Relaxed structures from a DFT study of an adatom of Se on free-standing monolayer SnSe (puckered)

They can include metastable forms and reference structures, such as a clean host or a free molecule. Learned potentials proposed many of the starting structures, and made any amorphous part.

A slab (Se51Sn50, charge -2), relaxed in HSE06:
101
Lattice="20.9809 0 0 0 22.5508 0 0 0 19" pbc="T T F"
Sn 0.028 4.267 6.544
Se 2.119 2.495 6.564
Se 18.864 2.55 6.625
Sn 4.111 4.365 6.711
Sn 16.871 4.424 6.744
Sn 8.358 4.487 6.825
Sn 12.628 4.502 6.842
Sn 0.002 8.986 6.799
Sn 4.177 9.017 6.811
Sn 8.373 9.045 6.826
Sn 16.817 9.028 6.843
Sn 12.586 9.066 6.829
Sn 0.068 0.278 6.893
Se 2.098 7.134 6.947
Sn 0.005 13.59 6.876
Sn 4.185 13.587 6.865
Sn 8.379 13.617 6.88
Sn 12.587 13.619 6.89
Sn 16.794 13.564 6.869
Sn 8.367 18.104 6.911
Sn 12.617 18.057 6.896
Sn 20.967 18.147 6.931
Sn 4.169 18.16 6.92
Sn 16.819 18.154 6.94
Sn 8.399 22.503 6.855
Sn 12.609 22.517 6.881
Sn 4.117 0.09 6.955
Sn 16.874 0.068 7.016
Se 6.293 2.586 7.007
Se 10.501 2.664 7.008
Se 18.903 7.124 6.998
Se 6.293 7.178 6.972
Se 10.485 7.176 6.987
Se 14.674 7.211 6.978
Se 2.09 11.709 7.015
Se 6.275 11.703 7.013
Se 10.479 11.747 7.019
Se 14.717 11.674 7.016
Se 18.904 11.702 7.022
Se 10.518 16.132 7.012
Se 6.349 20.633 7.028
Se 14.702 2.616 7.052
Se 2.087 16.246 7.065
Se 6.244 16.242 7.058
Se 14.743 16.213 7.067
Se 18.888 16.232 7.074
Se 10.512 20.646 7.073
Se 14.675 20.661 7.085
Se 18.919 20.749 7.143
Se 2.058 20.753 7.074
Se 0.037 4.672 9.275
Se 4.163 4.818 9.386
Se 16.791 4.905 9.429
Se 8.424 0.395 9.508
Se 12.566 0.406 9.534
Se 8.375 4.909 9.472
Se 12.591 4.936 9.489
Se 0.013 9.403 9.455
Se 4.174 9.391 9.475
Se 8.384 9.437 9.483
Se 12.575 9.448 9.49
Se 16.823 9.387 9.504
Se 4.178 13.949 9.523
Se 12.621 13.923 9.545
Se 16.811 13.924 9.529
Se 0.008 13.954 9.539
Se 8.352 13.963 9.539
Se 4.293 0.246 9.607
Se 20.933 0.529 9.567
Sn 2.09 6.619 9.585
Sn 6.204 6.708 9.622
Sn 18.919 6.651 9.643
Sn 10.468 6.785 9.642
Sn 14.723 6.787 9.633
Se 8.434 18.352 9.557
Se 12.588 18.375 9.555
Se 4.157 18.534 9.58
Se 16.798 18.479 9.606
Se 20.978 18.463 9.589
Se 16.695 0.293 9.697
Sn 6.244 2.185 9.685
Sn 14.681 2.229 9.724
Sn 10.481 2.291 9.669
Sn 2.091 11.268 9.666
Sn 6.267 11.287 9.661
Sn 10.476 11.322 9.669
Sn 14.7 11.3 9.665
Sn 18.91 11.263 9.673
Sn 2.09 15.844 9.715
Sn 6.278 15.843 9.711
Sn 14.695 15.796 9.719
Sn 18.891 15.825 9.722
Sn 10.463 15.891 9.679
Sn 10.476 20.213 9.733
Sn 2.073 20.407 9.733
Sn 6.175 20.517 9.71
Sn 14.706 20.356 9.751
Sn 18.882 20.378 9.794
Sn 18.874 2.324 9.985
Sn 1.161 2.552 10.996
Se 20.018 2.456 12.456

A slab (Se51Sn50, charge +2), relaxed in HSE06:
101
Lattice="20.9809 0 0 0 22.5508 0 0 0 19" pbc="T T F"
Sn 0.089 0.029 7.363
Sn 0.071 17.905 7.362
Sn 8.382 0.025 7.53
Sn 12.522 0.048 7.495
Sn 16.63 0.251 7.471
Sn 12.532 4.566 7.485
Sn 16.741 4.62 7.456
Sn 8.354 8.999 7.542
Sn 20.979 9.036 7.53
Sn 12.562 9.063 7.52
Sn 16.766 9.052 7.506
Sn 0.013 13.479 7.498
Sn 4.226 13.504 7.519
Sn 16.774 13.514 7.514
Sn 4.235 18.054 7.521
Sn 8.4 18.076 7.547
Sn 4.236 0.12 7.583
Sn 4.164 4.508 7.616
Sn 8.387 4.56 7.553
Sn 20.966 4.595 7.592
Sn 4.186 9.026 7.557
Sn 12.563 13.542 7.556
Sn 8.393 13.565 7.561
Sn 16.775 18.05 7.571
Sn 12.586 18.127 7.569
Se 18.928 20.826 7.586
Se 10.477 2.667 7.749
Se 14.66 2.682 7.684
Se 18.841 2.767 7.711
Se 10.465 7.165 7.738
Se 14.654 7.195 7.727
Se 18.868 7.166 7.743
Se 2.115 11.633 7.747
Se 18.877 11.647 7.742
Se 14.654 11.671 7.746
Se 2.144 16.128 7.716
Se 18.872 16.175 7.723
Se 2.106 20.757 7.685
Se 14.692 20.787 7.71
Se 6.285 2.681 7.796
Se 6.249 7.085 7.781
Se 2.108 7.166 7.79
Se 6.329 11.67 7.786
Se 10.474 11.677 7.786
Se 6.285 16.195 7.776
Se 10.517 16.239 7.784
Se 14.724 16.243 7.826
Se 6.267 20.74 7.785
Se 10.467 20.691 7.754
Se 1.998 2.609 7.998
Sn 19.051 19.961 9.953
Se 16.728 0.52 10.119
Se 20.907 0.621 10.091
Se 16.746 4.939 10.145
Se 0.084 18.357 10.068
Se 8.414 0.41 10.208
Se 12.584 0.397 10.18
Se 8.408 4.919 10.236
Se 12.577 4.929 10.156
Se 4.211 9.418 10.229
Se 8.369 9.365 10.221
Se 12.568 9.416 10.204
Se 16.761 9.424 10.181
Se 20.973 9.394 10.206
Se 0.012 13.882 10.172
Se 4.213 13.892 10.199
Se 12.593 13.947 10.237
Se 16.784 13.896 10.194
Se 8.41 13.976 10.234
Se 8.381 18.441 10.222
Se 4.165 18.494 10.196
Se 12.639 18.547 10.231
Se 4.232 0.463 10.281
Se 4.149 4.879 10.295
Se 20.939 4.973 10.257
Se 16.915 18.61 10.319
Sn 10.482 2.298 10.418
Sn 14.635 2.354 10.373
Sn 18.678 2.515 10.377
Sn 6.35 6.803 10.45
Sn 10.505 6.809 10.417
Sn 14.634 6.824 10.396
Sn 18.844 6.85 10.424
Sn 2.101 11.275 10.426
Sn 14.674 11.292 10.42
Sn 18.866 11.272 10.419
Sn 2.14 15.707 10.395
Sn 18.906 15.723 10.403
Sn 6.311 15.809 10.447
Sn 10.479 20.335 10.437
Sn 2.172 20.402 10.358
Sn 14.592 20.578 10.388
Sn 6.386 2.304 10.469
Sn 2.042 6.845 10.466
Sn 6.295 11.278 10.456
Sn 10.47 11.257 10.45
Sn 14.679 15.743 10.478
Sn 10.488 15.854 10.454
Sn 6.315 20.325 10.452
Sn 2.397 2.526 10.652
Se 19.891 21.701 11.638

A slab (Se51Sn50, charge +1, net moment 1 μB), relaxed in HSE06:
101
Lattice="20.9809 0 0 0 22.5508 0 0 0 19" pbc="T T F"
Sn 8.392 0.031 7.03
Sn 0.023 0.173 7.03
Sn 16.763 0.174 7.03
Sn 4.186 4.573 7.02
Sn 8.393 4.561 7.012
Sn 12.6 4.574 7.02
Sn 8.393 9.066 7.049
Sn 4.202 0.031 7.059
Sn 12.583 0.03 7.06
Sn 16.797 9.022 7.131
Sn 20.969 9.022 7.131
Sn 4.163 9.055 7.079
Sn 12.622 9.056 7.079
Sn 4.194 13.564 7.12
Sn 8.392 13.613 7.113
Sn 12.591 13.566 7.12
Sn 4.188 18.116 7.119
Sn 8.392 18.064 7.086
Sn 12.597 18.116 7.119
Se 2.096 2.658 7.212
Se 6.291 2.682 7.171
Se 10.495 2.682 7.171
Se 14.689 2.658 7.213
Sn 16.936 4.394 7.164
Sn 20.829 4.394 7.164
Se 6.291 7.187 7.198
Se 10.495 7.187 7.199
Sn 16.791 13.555 7.161
Sn 20.975 13.554 7.161
Sn 0.006 18.078 7.153
Sn 16.779 18.078 7.153
Se 6.3 20.694 7.23
Se 10.485 20.694 7.231
Se 18.883 7.136 7.289
Se 2.089 7.17 7.264
Se 14.696 7.171 7.264
Se 2.087 11.681 7.292
Se 6.291 11.716 7.266
Se 10.495 11.716 7.266
Se 14.698 11.682 7.293
Se 18.883 11.68 7.32
Se 2.063 16.226 7.343
Se 6.276 16.198 7.266
Se 10.508 16.198 7.266
Se 14.723 16.227 7.343
Se 2.094 20.728 7.283
Se 14.692 20.727 7.283
Se 18.883 16.208 7.352
Se 18.883 20.832 7.468
Se 18.883 2.545 7.751
Se 0.231 0.367 9.668
Se 4.23 0.429 9.738
Se 8.393 0.435 9.701
Se 12.555 0.429 9.738
Se 16.555 0.366 9.668
Se 4.211 4.918 9.697
Se 8.393 4.924 9.695
Se 12.574 4.918 9.697
Se 4.22 9.432 9.75
Se 8.393 9.425 9.721
Sn 6.318 2.335 9.838
Sn 10.467 2.335 9.838
Se 0.03 4.917 9.811
Se 16.754 4.918 9.811
Se 0.006 9.404 9.805
Se 12.565 9.432 9.75
Se 16.779 9.404 9.805
Se 0.01 13.917 9.834
Se 4.195 13.944 9.792
Se 12.59 13.945 9.793
Se 16.775 13.917 9.834
Se 8.392 13.974 9.775
Se 8.392 18.435 9.758
Se 4.208 18.478 9.775
Se 12.577 18.478 9.775
Sn 2.152 2.376 9.884
Sn 14.633 2.374 9.885
Sn 2.074 6.787 9.94
Sn 6.291 6.811 9.868
Sn 10.494 6.811 9.868
Sn 14.711 6.788 9.94
Sn 6.303 11.306 9.937
Sn 10.482 11.306 9.937
Sn 6.301 15.861 9.945
Sn 10.484 15.862 9.945
Se 16.793 18.49 9.869
Se 20.973 18.489 9.869
Sn 18.884 20.041 9.908
Sn 6.301 20.336 9.904
Sn 10.483 20.336 9.905
Sn 18.883 6.746 9.965
Sn 2.107 11.28 9.969
Sn 14.678 11.281 9.969
Sn 18.883 11.267 9.995
Sn 2.13 15.773 10.009
Sn 14.655 15.774 10.009
Sn 18.883 15.76 10.025
Sn 2.145 20.491 9.97
Sn 14.641 20.49 9.969
Sn 18.883 1.346 10.811
Se 18.883 21.373 11.988

A slab (Se51Sn50, charge +1, net moment 1 μB), relaxed in HSE06:
101
Lattice="20.9809 0 0 0 22.5508 0 0 0 19" pbc="T T F"
Sn 0.058 22.514 7.346
Sn 16.741 4.594 7.421
Sn 8.397 9.038 7.419
Sn 4.199 9.053 7.441
Sn 12.574 9.068 7.409
Sn 16.765 9.071 7.425
Sn 20.974 9.067 7.443
Sn 4.204 13.549 7.445
Sn 8.387 13.565 7.428
Sn 12.568 13.565 7.429
Sn 16.782 13.563 7.445
Sn 8.377 0.037 7.508
Sn 12.585 0.037 7.5
Sn 8.405 4.546 7.468
Sn 12.578 4.526 7.455
Sn 4.203 4.558 7.488
Sn 20.966 4.617 7.526
Sn 0.003 13.55 7.458
Sn 0.026 18.033 7.534
Sn 16.753 18.05 7.533
Sn 4.212 18.06 7.499
Sn 8.385 18.105 7.486
Sn 12.572 18.116 7.48
Sn 4.194 0.113 7.604
Sn 16.757 0.142 7.562
Se 6.284 7.152 7.645
Se 10.492 7.175 7.623
Se 14.666 7.204 7.638
Se 2.101 11.679 7.65
Se 6.303 11.689 7.635
Se 10.471 11.678 7.62
Se 14.672 11.709 7.623
Se 18.881 11.686 7.65
Se 14.674 16.199 7.638
Se 14.69 2.65 7.698
Se 6.296 2.68 7.723
Se 10.491 2.657 7.694
Se 18.841 2.773 7.718
Se 2.1 7.191 7.668
Se 18.868 7.196 7.654
Se 2.104 16.183 7.708
Se 6.288 16.206 7.677
Se 10.486 16.249 7.666
Se 18.884 16.203 7.713
Se 10.479 20.709 7.704
Se 14.725 20.751 7.729
Se 2.075 20.751 7.84
Se 6.248 20.751 7.755
Se 18.959 20.799 7.841
Se 2.062 2.707 7.855
Se 0.008 0.895 9.945
Se 12.584 4.948 10.113
Se 8.417 4.962 10.131
Se 16.75 4.982 10.095
Se 4.21 9.444 10.108
Se 8.387 9.414 10.089
Se 12.577 9.449 10.081
Se 20.975 9.432 10.115
Se 16.76 9.458 10.092
Se 0.006 13.904 10.135
Se 4.218 13.901 10.122
Se 8.402 13.941 10.098
Se 12.565 13.935 10.098
Se 16.765 13.921 10.121
Se 8.411 0.417 10.177
Se 12.582 0.407 10.171
Se 16.79 0.486 10.211
Se 4.199 4.964 10.154
Se 20.956 5.02 10.182
Se 0.035 18.356 10.243
Se 4.217 18.402 10.173
Se 16.693 18.35 10.237
Se 8.381 18.452 10.162
Se 12.594 18.471 10.155
Se 4.229 0.518 10.272
Sn 10.51 6.837 10.303
Sn 2.083 6.887 10.343
Sn 6.367 6.861 10.315
Sn 14.633 6.857 10.307
Sn 18.851 6.888 10.332
Sn 2.105 11.308 10.32
Sn 6.306 11.309 10.307
Sn 10.486 11.316 10.29
Sn 14.669 11.331 10.295
Sn 18.867 11.311 10.318
Sn 6.303 15.806 10.343
Sn 10.482 15.811 10.329
Sn 14.679 15.811 10.307
Sn 6.381 2.333 10.4
Sn 10.501 2.294 10.367
Sn 14.651 2.311 10.379
Sn 18.682 2.564 10.395
Sn 2.131 15.742 10.371
Sn 18.88 15.75 10.373
Sn 18.933 20.089 10.361
Sn 6.301 20.303 10.41
Sn 10.483 20.332 10.371
Sn 14.65 20.355 10.39
Sn 2.381 2.594 10.524
Sn 2.137 20.277 10.509
Se 20.439 21.947 11.654

A slab (Se51Sn50, charge +1, net moment 1 μB), relaxed in HSE06:
101
Lattice="20.9809 0 0 0 22.5508 0 0 0 19" pbc="T T F"
Sn 4.192 0.061 7.046
Sn 8.395 0.056 7.011
Sn 12.598 0.06 7.043
Sn 0.01 0.186 7.004
Sn 16.779 0.185 7.001
Sn 12.587 13.541 7.05
Sn 8.394 13.589 7.049
Sn 4.192 18.122 7.04
Sn 8.395 18.081 7.005
Sn 12.598 18.121 7.039
Sn 4.18 4.571 7.059
Sn 8.395 4.559 7.053
Sn 12.609 4.57 7.055
Sn 4.169 9.039 7.098
Sn 8.394 9.041 7.059
Sn 12.619 9.038 7.096
Sn 16.793 9.011 7.135
Sn 20.975 9.011 7.136
Sn 4.2 13.543 7.051
Sn 16.79 13.535 7.089
Sn 20.978 13.536 7.089
Sn 0.012 18.062 7.064
Sn 16.776 18.06 7.062
Se 2.076 2.667 7.246
Se 6.286 2.682 7.203
Se 10.502 2.682 7.202
Se 14.713 2.665 7.243
Sn 16.922 4.454 7.209
Sn 20.847 4.455 7.211
Se 6.287 7.167 7.239
Se 10.5 7.167 7.238
Se 6.297 11.694 7.234
Se 10.49 11.693 7.234
Se 6.277 16.213 7.186
Se 10.51 16.212 7.186
Se 6.294 20.723 7.181
Se 10.495 20.722 7.181
Se 2.078 20.756 7.236
Se 14.711 20.755 7.235
Se 18.885 7.111 7.307
Se 2.085 7.157 7.293
Se 14.703 7.157 7.293
Se 2.095 11.665 7.259
Se 14.693 11.664 7.259
Se 18.885 11.671 7.293
Se 2.073 16.224 7.271
Se 14.716 16.222 7.271
Se 18.885 16.198 7.272
Se 18.886 20.834 7.43
Se 18.885 2.628 7.638
Se 16.609 0.359 9.648
Se 0.179 0.357 9.652
Se 4.206 0.421 9.729
Se 8.395 0.425 9.686
Se 12.583 0.42 9.726
Se 4.199 4.911 9.728
Se 8.394 4.915 9.728
Se 12.589 4.91 9.724
Se 8.393 9.424 9.721
Se 4.207 13.948 9.722
Se 12.58 13.946 9.72
Se 8.394 13.984 9.708
Se 8.394 18.449 9.683
Se 4.206 18.487 9.702
Se 12.583 18.486 9.701
Se 0.009 9.418 9.8
Se 4.224 9.442 9.758
Se 12.563 9.441 9.757
Se 16.779 9.418 9.799
Se 0.017 13.921 9.762
Se 16.772 13.92 9.762
Se 0.005 18.46 9.787
Se 16.784 18.459 9.785
Sn 18.885 19.987 9.845
Sn 6.301 20.348 9.848
Sn 10.489 20.347 9.847
Sn 6.312 2.316 9.872
Sn 10.478 2.315 9.872
Sn 2.12 2.364 9.921
Sn 14.668 2.364 9.918
Se 0.023 4.926 9.862
Se 16.765 4.926 9.86
Sn 6.288 6.794 9.915
Sn 10.5 6.794 9.914
Sn 2.11 11.296 9.939
Sn 6.309 11.311 9.912
Sn 10.479 11.311 9.912
Sn 14.677 11.295 9.94
Sn 2.137 15.774 9.932
Sn 14.65 15.773 9.934
Sn 18.884 15.76 9.939
Sn 6.305 15.874 9.858
Sn 10.484 15.873 9.858
Sn 2.145 20.487 9.915
Sn 14.646 20.487 9.915
Sn 2.073 6.788 9.983
Sn 14.714 6.787 9.981
Sn 18.884 6.759 10.003
Sn 18.884 11.282 9.971
Sn 18.884 1.188 10.969
Se 18.878 21.216 11.999

A slab (Se51Sn50), relaxed in HSE06:
101
Lattice="20.9809 0 0 0 22.5508 0 0 0 19" pbc="T T F"
Se 18.884 2.597 6.948
Sn 16.825 0.231 7.033
Sn 20.939 0.231 7.033
Sn 16.881 4.444 6.954
Sn 20.885 4.444 6.953
Sn 4.188 4.517 6.99
Sn 8.392 4.526 7.019
Sn 12.596 4.518 6.99
Sn -0.001 9.006 6.995
Sn 4.18 9.038 7.013
Sn 8.392 9.023 6.995
Sn 12.605 9.037 7.012
Sn 16.787 9.006 6.995
Sn 0.004 13.538 7.044
Sn 16.781 13.538 7.044
Sn 4.208 13.562 7.043
Sn 12.577 13.562 7.043
Sn 4.174 0.025 7.067
Sn 8.393 0.013 7.056
Sn 12.611 0.025 7.066
Sn 8.392 13.622 7.066
Sn 0.013 18.066 7.083
Sn 4.181 18.149 7.104
Sn 8.392 18.095 7.083
Sn 12.604 18.148 7.104
Sn 16.772 18.065 7.084
Se 2.091 2.615 7.211
Se 14.695 2.616 7.211
Se 6.29 2.653 7.217
Se 10.494 2.653 7.217
Se 18.883 7.132 7.179
Se 2.108 7.173 7.199
Se 6.295 7.156 7.186
Se 10.49 7.156 7.186
Se 14.677 7.172 7.198
Se 2.108 11.68 7.219
Se 6.307 11.723 7.231
Se 10.478 11.722 7.231
Se 14.677 11.679 7.219
Se 18.883 11.681 7.225
Se 2.072 16.234 7.3
Se 6.266 16.235 7.262
Se 10.519 16.234 7.262
Se 14.712 16.233 7.3
Se 18.883 16.204 7.285
Se 6.295 20.693 7.276
Se 10.49 20.693 7.275
Se 2.059 20.754 7.295
Se 14.725 20.754 7.294
Se 18.882 20.827 7.447
Se 4.186 4.91 9.645
Se 12.599 4.91 9.646
Se 16.803 4.854 9.639
Se 20.963 4.854 9.638
Se 0.109 0.417 9.679
Se 4.18 0.43 9.733
Se 8.392 0.431 9.712
Se 12.605 0.43 9.733
Se 16.676 0.418 9.679
Se 8.392 4.917 9.683
Se 0.002 9.394 9.663
Se 4.216 9.418 9.678
Se 8.392 9.407 9.66
Se 12.569 9.418 9.678
Se 16.783 9.393 9.663
Se 0.01 13.895 9.718
Se 4.195 13.932 9.716
Se 12.589 13.931 9.716
Se 16.775 13.895 9.718
Se 8.392 13.987 9.731
Se -0.001 18.449 9.8
Se 8.393 18.44 9.755
Se 16.785 18.449 9.8
Se 4.173 18.501 9.763
Se 12.611 18.501 9.763
Sn 6.296 2.303 9.887
Sn 10.488 2.303 9.887
Sn 2.087 2.391 9.895
Sn 14.698 2.392 9.895
Sn 2.022 6.734 9.863
Sn 14.763 6.734 9.862
Sn 18.883 6.704 9.851
Sn 6.279 6.787 9.852
Sn 10.505 6.787 9.852
Sn 18.883 11.245 9.884
Sn 2.097 11.262 9.88
Sn 6.298 11.282 9.887
Sn 10.487 11.281 9.887
Sn 14.688 11.261 9.88
Sn 2.122 15.746 9.948
Sn 14.663 15.745 9.948
Sn 18.883 15.728 9.942
Sn 6.296 15.856 9.92
Sn 10.489 15.855 9.92
Sn 18.883 19.965 9.852
Sn 6.294 20.334 9.943
Sn 10.491 20.334 9.942
Sn 2.137 20.494 9.966
Sn 14.647 20.495 9.965
Sn 18.883 1.114 11.134
Se 18.882 21.137 12.052

A slab (Se51Sn50), relaxed in HSE06:
101
Lattice="20.9809 0 0 0 22.5508 0 0 0 19" pbc="T T F"
Sn 0.044 0.18 7.025
Sn 16.758 0.181 7.029
Sn 8.401 9.068 7.05
Sn 4.214 0.046 7.088
Sn 12.588 0.046 7.091
Sn 8.4 0.05 7.069
Sn 4.199 4.584 7.057
Sn 8.401 4.562 7.058
Sn 12.602 4.582 7.06
Sn 12.633 9.049 7.072
Sn 16.807 9.019 7.114
Sn 20.973 9.02 7.113
Sn 4.168 9.05 7.07
Sn 0.003 13.556 7.106
Sn 4.199 13.575 7.079
Sn 8.4 13.622 7.074
Sn 12.602 13.576 7.081
Sn 16.797 13.556 7.107
Sn 0.005 18.102 7.129
Sn 4.194 18.132 7.099
Sn 8.4 18.079 7.071
Sn 12.607 18.134 7.101
Sn 16.795 18.104 7.132
Sn 16.94 4.398 7.211
Sn 20.841 4.399 7.21
Se 6.303 7.199 7.249
Se 2.11 2.682 7.283
Se 6.299 2.695 7.256
Se 10.502 2.695 7.258
Se 14.691 2.68 7.286
Se 2.095 7.175 7.31
Se 10.499 7.198 7.251
Se 14.705 7.175 7.312
Se 2.101 11.698 7.289
Se 6.297 11.737 7.264
Se 10.505 11.738 7.265
Se 14.699 11.698 7.291
Se 18.89 11.696 7.315
Se 6.284 16.224 7.265
Se 10.517 16.225 7.265
Se 18.89 16.234 7.337
Se 2.063 16.261 7.333
Se 14.738 16.263 7.335
Se 2.105 20.748 7.306
Se 6.308 20.719 7.272
Se 10.492 20.719 7.273
Se 14.696 20.748 7.308
Se 18.89 7.155 7.35
Se 18.891 20.868 7.46
Se 18.891 2.535 7.808
Se 0.235 0.373 9.657
Se 8.4 0.444 9.728
Se 16.568 0.37 9.661
Se 4.218 4.944 9.718
Se 8.4 4.947 9.724
Se 12.583 4.943 9.722
Se 4.226 9.457 9.731
Se 8.401 9.459 9.711
Se 12.574 9.457 9.732
Se 4.198 13.97 9.749
Se 8.4 13.994 9.735
Se 8.4 18.448 9.739
Se 4.236 0.432 9.755
Se 12.565 0.432 9.758
Se 0.032 4.933 9.842
Se 16.769 4.932 9.844
Se 0.015 9.435 9.776
Se 16.785 9.435 9.778
Se 0.017 13.937 9.777
Se 16.784 13.937 9.778
Se 12.603 13.971 9.751
Se 4.207 18.49 9.752
Se 12.592 18.49 9.755
Se 16.816 18.516 9.845
Se 20.967 18.515 9.841
Sn 6.325 2.328 9.923
Sn 10.475 2.328 9.924
Sn 6.299 6.822 9.917
Sn 10.502 6.821 9.918
Sn 6.307 11.328 9.925
Sn 10.494 11.328 9.926
Sn 6.306 15.873 9.931
Sn 10.493 15.874 9.932
Sn 18.892 20.087 9.906
Sn 6.305 20.334 9.939
Sn 10.493 20.334 9.941
Sn 2.163 2.361 9.951
Sn 14.639 2.359 9.955
Sn 2.082 6.797 9.982
Sn 14.719 6.795 9.984
Sn 18.891 6.764 10.023
Sn 2.113 11.301 9.954
Sn 14.687 11.301 9.956
Sn 18.891 11.288 9.979
Sn 2.131 15.792 9.985
Sn 14.67 15.792 9.987
Sn 18.891 15.771 9.996
Sn 2.143 20.492 9.993
Sn 14.656 20.491 9.995
Sn 18.892 1.44 10.719
Se 18.896 21.424 11.975

A slab (Se51Sn50, charge -1, net moment 1 μB), relaxed in HSE06:
101
Lattice="20.9809 0 0 0 22.5508 0 0 0 19" pbc="T T F"
Se 18.883 2.574 6.775
Sn 16.906 0.159 6.855
Sn 20.86 0.159 6.857
Sn 16.877 4.424 6.877
Sn 20.889 4.424 6.878
Sn 4.151 0.008 7.006
Sn 8.393 0.03 7.025
Sn 12.635 0.007 7.006
Sn 4.171 4.53 6.984
Sn 8.393 4.546 7.006
Sn 12.615 4.53 6.983
Sn 16.789 9.037 6.977
Sn 20.977 9.037 6.977
Sn 4.177 9.062 7.014
Sn 8.393 9.057 7.029
Sn 12.608 9.062 7.014
Sn 0.001 13.588 7.024
Sn 4.203 13.593 7.039
Sn 12.582 13.593 7.039
Sn 16.784 13.588 7.025
Sn 0.001 18.124 7.049
Sn 8.393 18.089 7.043
Sn 16.785 18.124 7.048
Se 18.883 20.779 6.954
Se 2.097 2.633 7.137
Se 14.687 2.633 7.136
Se 18.883 7.169 7.13
Sn 8.393 13.627 7.055
Sn 4.17 18.148 7.053
Sn 12.615 18.148 7.053
Se 6.292 2.677 7.178
Se 10.493 2.677 7.177
Se 2.102 7.192 7.167
Se 6.291 7.185 7.189
Se 10.494 7.185 7.188
Se 14.683 7.192 7.166
Se 2.102 11.714 7.196
Se 6.299 11.727 7.215
Se 10.486 11.727 7.215
Se 14.683 11.714 7.197
Se 18.883 11.717 7.188
Se 2.079 16.245 7.228
Se 6.282 16.226 7.217
Se 10.503 16.226 7.217
Se 14.707 16.245 7.228
Se 18.883 16.231 7.221
Se 2.071 20.719 7.219
Se 6.296 20.708 7.218
Se 10.489 20.707 7.217
Se 14.715 20.719 7.218
Se 0.002 0.317 9.545
Se 16.783 0.317 9.543
Se 16.826 4.838 9.563
Se 20.941 4.838 9.564
Se 4.164 4.901 9.645
Se 12.622 4.901 9.644
Se 16.79 9.427 9.642
Se 20.976 9.427 9.642
Se 4.168 0.437 9.664
Se 8.393 0.438 9.678
Se 12.618 0.437 9.663
Se 8.393 4.933 9.669
Se 4.196 9.44 9.675
Se 8.393 9.436 9.689
Se 12.589 9.441 9.675
Se 0.003 13.953 9.689
Se 4.183 13.971 9.702
Se 8.393 13.986 9.713
Se 12.603 13.971 9.702
Se 16.783 13.953 9.689
Se 4.181 18.483 9.709
Se 8.393 18.464 9.71
Se 12.605 18.483 9.709
Se 16.812 18.495 9.733
Se 20.955 18.494 9.735
Sn 2.008 2.292 9.8
Sn 6.275 2.299 9.839
Sn 10.511 2.299 9.839
Sn 14.777 2.292 9.799
Sn 1.997 6.717 9.819
Sn 14.788 6.717 9.819
Sn 18.883 6.695 9.791
Sn 6.262 6.784 9.844
Sn 10.523 6.784 9.844
Sn 18.883 11.291 9.844
Sn 18.883 20.28 9.765
Sn 2.086 11.298 9.853
Sn 6.287 11.312 9.87
Sn 10.498 11.312 9.87
Sn 14.7 11.298 9.854
Sn 2.099 15.835 9.884
Sn 14.687 15.836 9.884
Sn 18.883 15.818 9.879
Sn 6.287 15.867 9.877
Sn 10.498 15.867 9.877
Sn 6.278 20.336 9.88
Sn 10.508 20.336 9.879
Sn 2.056 20.436 9.898
Sn 14.73 20.437 9.898
Sn 18.882 1.1 11.173
Se 18.879 21.24 12.225

A slab (Se51Sn50, charge -1, net moment 1 μB), relaxed in HSE06:
101
Lattice="20.9809 0 0 0 22.5508 0 0 0 19" pbc="T T F"
Sn 20.868 0.148 6.837
Sn 16.907 0.154 6.84
Se 18.882 2.575 6.788
Sn 16.881 4.424 6.866
Sn 20.885 4.424 6.868
Se 18.885 20.774 6.936
Sn 4.15 0.008 6.995
Sn 8.393 0.028 7.012
Sn 12.639 0.006 6.995
Sn 4.169 4.528 6.975
Sn 8.394 4.54 6.993
Sn 12.616 4.527 6.975
Sn 16.787 9.03 6.97
Sn 20.979 9.031 6.971
Sn 4.177 9.056 7.006
Sn 8.393 9.055 7.023
Sn 12.608 9.056 7.006
Sn 0 13.583 7.015
Sn 4.202 13.59 7.03
Sn 8.393 13.618 7.04
Sn 12.585 13.59 7.03
Sn 16.786 13.583 7.015
Sn 0 18.119 7.038
Sn 4.175 18.136 7.039
Sn 8.394 18.087 7.03
Sn 12.613 18.139 7.038
Sn 16.787 18.122 7.039
Se 2.096 2.632 7.125
Se 14.689 2.632 7.126
Se 18.883 7.164 7.122
Se 6.293 2.672 7.166
Se 10.493 2.671 7.166
Se 2.103 7.186 7.16
Se 6.291 7.182 7.182
Se 10.495 7.182 7.182
Se 14.682 7.185 7.16
Se 2.102 11.712 7.189
Se 6.299 11.723 7.206
Se 10.487 11.724 7.206
Se 14.683 11.712 7.188
Se 18.883 11.711 7.179
Se 2.08 16.238 7.211
Se 6.284 16.224 7.206
Se 10.502 16.225 7.206
Se 14.707 16.24 7.211
Se 18.884 16.228 7.205
Se 2.069 20.72 7.203
Se 6.294 20.706 7.202
Se 10.492 20.706 7.201
Se 14.719 20.719 7.203
Se -0.002 0.312 9.525
Se 16.788 0.314 9.527
Se 16.823 4.835 9.555
Se 20.942 4.835 9.557
Se 4.165 4.895 9.637
Se 12.62 4.895 9.636
Se 16.791 9.422 9.634
Se 20.975 9.423 9.635
Se 4.166 0.433 9.654
Se 8.393 0.431 9.665
Se 12.62 0.431 9.654
Se 8.393 4.926 9.656
Se 4.196 9.439 9.666
Se 8.393 9.435 9.682
Se 12.589 9.438 9.666
Se 0.003 13.951 9.678
Se 4.184 13.969 9.693
Se 8.393 13.983 9.699
Se 12.602 13.97 9.693
Se 16.782 13.952 9.678
Se 4.18 18.479 9.694
Se 8.393 18.465 9.695
Se 12.605 18.48 9.694
Se 16.815 18.49 9.724
Se 20.955 18.488 9.724
Sn 2.003 2.286 9.787
Sn 6.274 2.294 9.827
Sn 10.514 2.292 9.827
Sn 14.783 2.285 9.788
Sn 1.997 6.709 9.813
Sn 14.788 6.709 9.812
Sn 18.882 6.688 9.784
Sn 6.264 6.778 9.836
Sn 10.522 6.778 9.836
Sn 2.086 11.294 9.846
Sn 14.699 11.293 9.845
Sn 18.883 11.285 9.836
Sn 18.887 20.283 9.751
Sn 6.287 11.309 9.861
Sn 10.499 11.31 9.861
Sn 2.098 15.834 9.869
Sn 14.688 15.836 9.868
Sn 18.883 15.816 9.864
Sn 6.288 15.862 9.866
Sn 10.498 15.862 9.866
Sn 6.278 20.335 9.864
Sn 10.509 20.337 9.863
Sn 2.055 20.429 9.884
Sn 14.732 20.428 9.883
Sn 18.885 1.102 11.156
Se 18.885 21.243 12.212
